Relaxed surfaces of Sr4P2O (I4/mmm)

Miller indices refer to the conventional cell with roughly a = 4.8 Å, c = 16.0 Å. A slab's termination, or an adsorbate's site, needn't be the most stable one. Unless it was free, the lattice is the bulk crystal's, which may come from another functional.

A (110) slab (4 O, 8 P and 16 Sr atoms), relaxed in r2SCAN with the first 12 atoms held:
28
Lattice="6.7948 0 0 -3.3974 7.9964 0 0 0 28.9896" pbc="T T F"
O 3.397 0 12.796
P 0 2.163 12.796
Sr 3.397 2.797 12.796
Sr 0 5.199 12.796
P 3.397 5.833 12.796
Sr 1.699 0 14.495
Sr 5.096 0 14.495
O 0 0 16.193
P 3.397 2.163 16.193
Sr 0 2.797 16.193
Sr 3.397 5.199 16.193
P 0 5.833 16.193
Sr 4.636 0 8.008
O 6.605 0 9.282
P 3.56 2.251 9.61
P 0.163 5.745 9.61
Sr 0.009 2.744 9.657
Sr 3.406 5.253 9.657
Sr 1.833 0 10.815
Sr 5.226 0 11.263
Sr 1.828 0 17.726
Sr 5.231 0 18.174
Sr 3.406 2.744 19.333
Sr 0.009 5.253 19.333
P 0.163 2.251 19.38
P 3.56 5.745 19.38
O 3.208 0 19.707
Sr 1.239 0 20.981

A (110) slab (4 O, 8 P and 16 Sr atoms), relaxed in r2SCAN with the first 14 atoms held:
28
Lattice="6.7948 0 0 -3.3974 7.9964 0 0 0 27.2909" pbc="T T F"
Sr 1.699 0 11.097
Sr 5.096 0 11.097
O 3.397 0 12.796
P 0 2.163 12.796
Sr 3.397 2.797 12.796
Sr 0 5.199 12.796
P 3.397 5.833 12.796
Sr 1.699 0 14.495
Sr 5.096 0 14.495
O 0 0 16.193
P 3.397 2.163 16.193
Sr 0 2.797 16.193
Sr 3.397 5.199 16.193
P 0 5.833 16.193
Sr 1.758 0 7.661
Sr 5.037 0 7.661
O 0 0 9.186
P 3.397 2.096 9.393
P 0 5.9 9.393
Sr 0 2.881 9.655
Sr 3.397 5.115 9.655
Sr 1.608 0 18.068
Sr 5.187 0 18.068
P 0 2.427 19.232
P 3.397 5.569 19.232
O 3.397 0 19.515
Sr 3.397 2.519 19.612
Sr 0 5.477 19.612

A (101) slab (6 O, 12 P and 24 Sr atoms), relaxed in r2SCAN:
42
Lattice="4.8046 0 0 0 16.6989 0 0 0 29.2044" pbc="T T F"
Sr 2.402 16.389 7.722
O 0 0.272 7.82
Sr 0 2.401 8.994
Sr 2.402 11.043 9.17
P 2.402 13.848 9.642
P 0 5.288 9.724
Sr 2.402 7.169 9.655
Sr 0 15.687 9.935
P 0 9.762 10.54
P 2.402 1.246 10.61
Sr 2.402 4.189 11.569
Sr 0 12.645 11.788
O 2.402 7.013 12.139
Sr 0 7.005 12.163
O 0 15.239 12.372
Sr 2.402 15.322 12.367
Sr 0 1.228 13.132
Sr 2.402 9.56 13.055
P 0 4.16 14.024
P 2.402 12.51 14.078
Sr 2.402 6.242 14.476
Sr 0 14.659 14.728
P 0 8.392 15.126
P 2.402 0.042 15.18
Sr 2.402 2.975 16.072
Sr 0 11.341 16.149
Sr 0 5.579 16.838
O 2.402 5.662 16.832
Sr 2.402 13.896 17.042
O 0 13.888 17.066
Sr 2.402 8.256 17.416
Sr 0 0.013 17.636
P 0 2.956 18.595
P 2.402 11.139 18.664
Sr 2.402 5.214 19.27
Sr 0 13.732 19.549
P 2.402 15.614 19.48
P 0 7.053 19.562
Sr 0 9.858 20.034
Sr 2.402 1.802 20.21
O 2.402 3.93 21.385
Sr 0 4.512 21.482

A (001) slab (2 O, 4 P and 8 Sr atoms), relaxed in r2SCAN:
14
Lattice="4.8046 0 0 0 4.8046 0 0 0 28.9912" pbc="T T F"
Sr 0 0 7.751
P 2.402 2.402 8.311
O 0 0 10.279
Sr 2.402 0 10.435
Sr 0 2.402 10.435
P 2.402 2.402 12.664
Sr 0 0 13.311
Sr 2.402 2.402 15.68
P 0 0 16.328
Sr 2.402 0 18.556
Sr 0 2.402 18.556
O 2.402 2.402 18.713
P 0 0 20.68
Sr 2.402 2.402 21.24

A (103) slab (8 O, 16 P and 32 Sr atoms), relaxed in r2SCAN with the first 22 atoms held:
56
Lattice="9.6093 0 0 -2.4023 10.7649 0 0 0 29.676" pbc="T T F"
P 0 10.764 12.717
P 4.805 10.764 12.717
Sr 0 7.548 13.053
O 2.402 7.548 13.053
Sr 4.805 7.548 13.053
O 7.207 7.548 13.053
P 0 4.333 13.39
P 4.805 4.333 13.39
Sr 2.402 2.254 14.75
Sr 7.207 2.254 14.75
Sr 2.402 5.94 14.838
Sr 7.207 5.94 14.838
Sr 2.402 9.626 14.926
Sr 7.207 9.626 14.926
P 0 7.547 16.286
P 4.805 7.547 16.286
Sr 0 4.332 16.622
O 2.402 4.332 16.622
Sr 4.805 4.332 16.622
O 7.207 4.332 16.622
P 0 1.116 16.959
P 4.805 1.116 16.959
Sr 0.064 1.782 7.813
Sr 0.048 5.268 8.338
Sr 4.823 4.63 8.406
P 7.445 3.253 9.005
P 2.237 3.221 9.086
Sr 7.058 0.152 9.418
O -0.009 0.243 9.483
Sr 0.128 10.72 9.511
O 4.81 0.17 9.84
P 4.822 7.132 9.974
P -0.016 7.48 10.023
Sr 2.489 8.859 11.008
Sr 7.129 8.972 10.965
Sr 7.208 5.376 11.345
Sr 2.431 5.327 11.376
Sr 0.023 1.887 11.478
Sr 4.76 1.774 11.602
Sr 4.849 10.106 18.074
Sr -0.023 9.992 18.198
Sr 2.401 6.504 18.331
Sr 7.179 6.553 18.3
Sr 2.48 2.908 18.711
Sr 7.12 3.02 18.668
P 0.016 4.4 19.653
P 4.787 4.748 19.702
O 7.202 0.944 19.836
O 2.412 0.872 20.193
Sr -0.128 1.16 20.165
Sr 4.954 0.963 20.258
P 7.372 8.658 20.59
P 2.165 8.627 20.671
Sr -0.048 6.612 21.338
Sr 4.787 7.25 21.27
Sr -0.064 10.098 21.863
